Tetragonal BaHfP2 from first principles

This crystal was derived from BaTiN2 (P4/nmm; itself a constructed crystal) by replacing N by P, then replacing Ti by Hf.

PBEsol: plane-wave DFT (Quantum ESPRESSO), gave the structure
PET-OMat-S: machine-learned potential, relaxed for itself
r2SCAN: meta-GGA DFT (VASP), relaxed for itself

Computing times, on virtual CPUs of a shared Intel Xeon server
Method | k-points | One run
PBEsol (Quantum ESPRESSO) | 8×8×5 | 2 min on 8 CPUs
r2SCAN (VASP) | 8×8×5 | not given
HSEsol (VASP) | 8×8×4 | not given
HSE06 (VASP) | 8×8×4 | not given
PET-OMat-S | n/a | under 1 s on 1 CPU
One run is the wall time to compute the 8-atom cell from scratch, at fixed geometry with those k-points, plus any analysis of its bands, orbitals and charges, which differs between methods. HSEsol (VASP) takes its exact exchange from every second k-point along each axis. HSE06 (VASP) takes its exact exchange from every second k-point along each axis.

The formation energy's elemental references include orthorhombic P. The density of states is a broadened average over interpolated bands, and can be 20% or more from the value at the Fermi level itself.

The crystal is tetragonal (P4/nmm). Its primitive cell in extended XYZ format, in Å:
8
Lattice="4.8436 0 0 0 4.8436 0 0 0 9.3067" pbc="T T T"
P 0 0 0
P 2.422 2.422 0
P 2.422 0 6.143
P 0 2.422 3.164
Hf 2.422 0 8.53
Hf 0 2.422 0.777
Ba 2.422 0 2.999
Ba 0 2.422 6.307

At 0 K, PET-OMat-S finds it unstable against strain.

Method | Formation energy (eV/atom) | Volume per atom (Å³) | Density of states at E_F (states/eV per atom)
PBEsol | −1.109 | 27.29 | 0.08
PET-OMat-S | −1.113 | 28.56 | n/a
r2SCAN | −1.319 | 28.20 | 0.07

It has no band gap in PBEsol, and the states at the Fermi level are mainly P p. It has none in HSEsol or HSE06 either.